Relaxed structures from a DFT study of these cases:
- a C vacancy with 3 N in place of 3 Si beside it near the interface of SiO2 on the polar faces of 4H-SiC
- a C vacancy near the interface of SiO2 on the polar faces of 4H-SiC

They can include metastable forms and reference structures, such as a clean host or a free molecule. Learned potentials proposed many of the starting structures, and made any amorphous part.

A periodic cell (C90H8N3O63Si117, charge +1, net moment 2 μB), relaxed in HSE06:
281
Lattice="11.0972 0 0 -0.4268 11.089 0 -0.8096 0.6209 25.9901" pbc="T T T"
C 4.044 4.653 0.53
C 4.925 1.65 0.676
C 6.137 6.886 0.738
C 3.15 7.649 0.658
C 8.255 9.059 0.734
C 10.836 0.14 0.803
C 7.947 1.073 0.769
C 1.871 2.404 0.797
C 9.997 3.075 0.826
C 7.015 3.914 0.818
C 0.955 5.323 0.757
C 9.17 6.093 0.835
C 0.165 8.315 0.843
C 5.29 9.84 0.818
C 2.302 10.587 0.795
Si 2.738 5.874 1.198
Si 3.615 2.917 1.258
Si 5.717 5.152 1.323
Si 7.017 10.353 1.304
Si 1.444 0.686 1.416
Si 6.58 2.198 1.387
Si 0.591 3.602 1.418
Si 8.722 4.345 1.421
Si 7.836 7.347 1.376
Si 4.858 8.109 1.363
Si 1.879 8.844 1.374
Si 9.963 9.527 1.409
Si 4.018 11.067 1.395
Si 9.618 1.389 1.532
Si -0.242 6.608 1.467
C 3.605 2.921 3.193
C 5.71 5.136 3.229
C 2.738 5.867 3.158
C 7.014 10.339 3.227
C 1.452 0.694 3.3
C 6.574 2.174 3.277
C 0.602 3.631 3.299
C 8.719 4.381 3.296
C -0.238 6.593 3.322
C 7.857 7.345 3.264
C 4.86 8.098 3.253
C 1.887 8.831 3.266
C 9.98 9.548 3.294
C 4.014 11.061 3.279
C 9.583 1.411 3.37
Si 2.326 4.149 3.846
Si 6.148 0.451 3.894
Si 3.167 1.206 3.89
Si 8.279 2.658 3.917
Si 5.29 3.413 3.871
Si 10.428 4.864 3.922
Si 7.421 5.619 3.88
Si 4.435 6.367 3.856
Si 1.481 7.096 3.874
Si 9.565 7.828 3.91
Si 6.574 8.599 3.864
Si 3.588 9.332 3.894
Si 0.6 10.053 3.909
Si 8.703 10.775 3.931
Si 0.191 1.919 3.953
C 6.138 0.437 5.795
C 3.163 1.205 5.806
C 0.177 1.919 5.832
C 8.272 2.655 5.799
C 5.292 3.407 5.777
C 2.327 4.152 5.76
C 10.425 4.865 5.806
C 7.429 5.62 5.775
C 4.447 6.37 5.772
C 1.477 7.097 5.77
C 9.569 7.831 5.793
C 6.573 8.597 5.773
C 3.586 9.328 5.795
C 0.602 10.06 5.809
C 8.695 10.779 5.818
Si 1.459 0.7 6.44
Si 9.55 1.42 6.414
Si 6.559 2.159 6.39
Si 3.595 2.928 6.421
Si 0.629 3.647 6.409
Si 8.706 4.38 6.402
Si 5.726 5.13 6.393
Si 2.747 5.871 6.398
Si -0.233 6.598 6.384
Si 7.851 7.354 6.378
Si 4.871 8.101 6.403
Si 1.884 8.821 6.408
Si 9.989 9.555 6.417
Si 6.986 10.31 6.438
Si 4.003 11.05 6.427
C 1.455 0.713 8.343
C 9.538 1.418 8.291
C 6.542 2.135 8.272
C 3.602 2.947 8.342
C 0.645 3.642 8.294
C 8.706 4.366 8.291
C 5.739 5.123 8.291
C 2.746 5.874 8.291
C -0.23 6.596 8.26
C 7.852 7.364 8.254
C 4.878 8.108 8.317
C 1.88 8.819 8.3
C 9.986 9.561 8.301
C 6.974 10.326 8.359
C 3.971 11.044 8.354
Si 9.144 6.133 8.834
Si 4.843 1.683 8.934
Si 10.036 3.125 8.866
Si 6.976 3.818 8.891
Si 4.035 4.68 8.944
Si 1.044 5.365 8.914
Si 6.165 6.858 8.9
Si 3.172 7.598 8.924
Si 0.168 8.314 8.909
Si 8.268 9.081 8.915
Si -0.702 11.293 8.921
Si 7.828 0.983 8.971
Si 1.929 2.438 8.991
Si 5.255 9.845 8.976
Si 2.261 10.534 8.958
C 10.073 3.113 10.72
N 4.105 4.91 10.684
C 9.149 6.136 10.68
N 2.073 10.46 10.716
C 6.979 3.657 10.781
C 1.083 5.341 10.816
C 6.193 6.823 10.783
C 3.176 7.628 10.821
C 0.155 8.289 10.797
C 8.242 9.107 10.806
C -0.729 11.289 10.801
C 7.787 1.137 10.928
C 1.969 2.387 10.95
C 5.201 9.852 10.969
Si 8.733 4.355 11.093
Si 5.746 5.054 11.322
Si 1.431 0.622 11.375
Si 2.8 5.861 11.399
Si -0.257 6.552 11.397
Si 7.877 7.325 11.396
Si 1.856 8.831 11.383
Si 9.984 9.555 11.397
Si 9.584 1.471 11.482
N 6.892 2.256 11.505
Si 0.612 3.63 11.475
Si 4.898 8.016 11.497
Si 7.022 10.392 11.48
C 3.182 2.61 11.779
C 4.429 10.73 11.773
C 8.758 4.356 12.809
C 6.685 2.211 13.034
C 1.468 0.608 13.208
C 3.498 2.843 13.239
C 5.792 5.065 13.169
C 4.091 10.899 13.15
C 2.807 5.83 13.292
C -0.276 6.523 13.294
C 7.899 7.264 13.282
C 1.89 8.797 13.251
C 10.01 9.542 13.257
C 7.05 10.285 13.335
C 9.606 1.46 13.447
C 0.553 3.62 13.402
C 4.941 8.015 13.412
Si 5.308 3.366 13.693
Si 6.254 0.498 13.811
Si 3.175 1.071 13.784
Si 8.369 2.896 13.845
Si 7.62 5.425 13.759
Si 1.443 7.052 13.845
Si 9.6 7.799 13.841
Si 10.191 4.794 13.854
Si 4.56 6.249 13.884
Si 0.612 10.007 13.869
Si 8.76 10.782 13.935
Si 0.267 1.855 13.979
Si 2.235 4.18 13.984
Si 6.683 8.519 13.972
Si 3.571 9.14 14.008
C 8.682 4.408 15.122
O 5.419 3.484 15.345
H 1.342 7.127 15.296
O 6.049 0.663 15.403
O 3.065 0.833 15.418
O 4.829 6.055 15.49
O 9.56 7.937 15.464
O 0.669 10.166 15.505
O 0.572 1.641 15.616
O 2.001 4.463 15.596
O 7.026 8.576 15.59
O 3.337 8.908 15.617
O 8.762 10.523 15.555
Si 8.531 9.012 16.121
Si 1.637 0.477 16.151
H 8.64 4.442 16.206
Si 5.191 4.733 16.369
Si 6.205 0.81 17.02
Si 2.439 5.074 17.043
O 2.521 6.685 17.029
H 10.462 1.751 17.09
Si 3.092 8.2 17.085
O 7.467 1.781 17.265
O 3.898 4.425 17.285
O 6.314 5.052 17.477
O 6.013 10.417 17.646
O 4.887 1.511 17.659
O 8.844 8.973 17.674
O 1.35 11.445 17.749
O 4.547 8.184 17.758
O 10.026 1.488 17.906
O 2.057 9.014 18.02
Si 8.629 2.137 18.341
O 1.548 4.573 18.289
O 8.776 3.758 18.454
Si 5.619 9.1 18.526
O 8.989 6.478 18.647
Si 8.443 7.988 18.888
O 6.831 8.103 18.902
Si 1.516 10.271 18.895
Si 4.54 2.213 19.091
Si 5.895 4.992 19.089
O 2.978 2.583 19.257
O 5.455 3.48 19.4
Si 8.718 5.066 19.416
H 4.861 5.961 19.439
Si 1.888 3.704 19.634
O 0.1 10.036 19.624
O 8.179 1.453 19.737
O 4.989 9.605 19.906
O 7.216 5.233 19.986
O 0.516 3.021 20.149
O 2.575 10.578 20.097
O 4.971 1.15 20.209
O 9.082 8.578 20.23
O 9.762 4.849 20.62
Si 4.115 10.748 20.612
Si -0.981 9.689 20.784
O 2.431 4.653 20.858
Si 8.675 1.156 21.245
Si -0.524 3.599 21.264
O 9.249 10.968 21.265
O 9.543 2.45 21.706
O 1.06 6.692 21.771
O -0.219 9.015 22.045
O 7.352 0.938 22.178
Si 1.654 5.235 22.168
O 4.55 10.673 22.168
O 0.405 4.211 22.46
Si 0.205 7.642 22.764
Si 5.626 11.533 23.043
O 9.98 6.809 23.238
O 2.529 5.464 23.511
O 5.196 1.558 23.817
O 1.153 7.937 24.049
O 8.821 4.491 24.153
O 4.161 3.717 24.276
O 5.056 6.026 24.343
O 3.926 8.224 24.31
O 6.665 8.269 24.334
O 6.163 10.675 24.29
O 2.618 1.617 24.408
O 9.727 2.056 24.355
O 2.364 10.148 24.374
O 8.705 10.399 24.384
O -0.014 11.289 24.374
Si 9.587 5.905 24.51
Si 3.674 5.183 24.627
Si 4.087 2.213 24.77
Si 2.427 8.593 24.794
Si 5.301 7.543 24.859
Si 7.302 9.701 24.865
Si 1.486 11.357 24.941
Si 9.616 11.658 24.927
Si 8.776 3.149 25.09
O -0.105 5.691 25.336
O 7.419 2.176 25.383
O 8.554 6.796 25.395
H 0.977 3.031 25.693
H 6.232 4.518 25.714
H -0.665 8.89 25.738
H 4.451 10.474 25.715
